Relaxed surfaces of Tb2OBr3 (C2/m)

Miller indices refer to the conventional cell with roughly a = 18.7 Å, b = 4.0 Å, c = 11.6 Å, beta = 125.7°. A slab's termination, or an adsorbate's site, needn't be the most stable one. Unless it was free, the lattice is the bulk crystal's, which may come from another functional.

A (20-1) slab (12 Br, 4 O and 8 Tb atoms), relaxed in r2SCAN+rVV10:
24
Lattice="3.9316 0 0 1.9658 9.6553 0 0 0 29.0533" pbc="T T F"
Br 3.932 7.737 7.679
Br 3.932 4.143 7.836
Tb 1.966 5.985 8.98
Br 3.932 0.887 9.059
Tb 3.932 8.703 10.418
O 1.966 7.645 10.515
O 1.966 4.428 10.608
Tb 3.932 3.372 10.676
Br 1.966 1.529 12.041
Tb 1.966 6.076 12.171
Br 3.932 7.968 13.233
Br 3.932 4.299 13.419
Br 3.932 0.492 15.634
Br 1.966 6.478 15.821
Tb 3.932 8.37 16.882
Br 1.966 3.261 17.013
O 1.966 0.363 18.445
Tb 3.932 1.418 18.377
O 3.932 6.801 18.538
Tb 1.966 5.743 18.635
Br 3.932 3.904 19.994
Tb 3.932 8.461 20.073
Br 3.932 0.648 21.217
Br 1.966 6.709 21.374

A (40-3) slab (24 Br, 8 O and 16 Tb atoms), relaxed in r2SCAN+rVV10:
48
Lattice="3.9316 0 0 1.9658 23.1081 0 0 0 31.8982" pbc="T T F"
Br 3.932 7.61 7.64
Br 3.932 4.222 9.046
Br 1.966 11.278 9.091
Tb 1.966 6.32 9.486
Tb 3.932 9.348 9.893
O 1.966 8.362 10.35
Br 3.932 21.683 11.033
Br 3.932 1.656 11.371
O 1.966 5.473 11.574
Tb 3.932 4.532 12.017
Tb 1.966 7.58 12.444
Br 3.932 18.354 12.389
Br 3.932 9.825 12.686
Tb 1.966 20.47 12.841
Tb 1.966 0.406 13.288
O 1.966 22.556 13.734
Br 1.966 3.289 13.957
Br 3.932 6.389 14.25
Br 1.966 12.651 14.311
Br 3.932 15.72 14.656
O 1.966 19.559 14.903
Tb 3.932 18.588 15.324
Br 1.966 9.271 15.696
Tb 1.966 21.637 15.813
Tb 3.932 11.41 16.085
Br 1.966 0.668 16.202
Tb 1.966 14.459 16.574
O 3.932 13.488 16.995
Br 1.966 17.327 17.242
Br 3.932 3.55 17.648
Br 3.932 20.396 17.587
Br 1.966 6.65 17.942
O 3.932 10.491 18.165
Tb 1.966 9.533 18.61
Tb 3.932 12.577 19.057
Br 3.932 0.113 19.212
Tb 1.966 2.359 19.454
Br 1.966 14.693 19.51
Tb 3.932 5.407 19.881
O 1.966 4.466 20.324
Br 3.932 8.283 20.527
Br 1.966 11.364 20.866
O 1.966 1.577 21.549
Tb 3.932 0.591 22.005
Tb 1.966 3.619 22.412
Br 3.932 21.769 22.807
Br 3.932 5.717 22.853
Br 3.932 2.329 24.258

A (40-1) slab (18 Br, 6 O and 12 Tb atoms), relaxed in r2SCAN+rVV10:
36
Lattice="3.9316 0 0 1.9658 18.6807 0 0 0 30.0462" pbc="T T F"
Br 3.932 3.018 7.723
Br 3.932 6.459 9.026
Br 3.932 18.027 9.3
Tb 1.966 4.349 9.536
Tb 3.932 1.315 10.019
O 1.966 2.321 10.427
Br 1.966 8.484 11.457
O 1.966 5.239 11.616
Br 1.966 11.977 11.745
Tb 3.932 6.242 11.937
Tb 1.966 3.125 12.503
Br 3.932 0.909 12.82
Br 1.966 15.303 13.168
Tb 3.932 13.162 13.563
Tb 1.966 10.073 13.98
Br 3.932 4.412 14.23
Br 3.932 7.823 14.434
O 3.932 11.049 14.369
Br 3.931 17.21 15.612
O 3.931 13.985 15.677
Br 1.966 1.941 15.816
Tb 1.966 14.961 16.066
Tb 3.932 11.871 16.483
Br 1.966 9.73 16.878
Br 1.966 5.444 17.226
Tb 3.932 3.228 17.543
Tb 1.966 0.111 18.109
Br 1.966 13.056 18.301
O 3.932 1.113 18.43
Br 1.966 16.549 18.589
O 3.932 4.031 19.619
Tb 1.966 5.038 20.027
Tb 3.932 2.004 20.51
Br 3.932 7.006 20.746
Br 3.932 18.574 21.02
Br 1.966 3.335 22.323
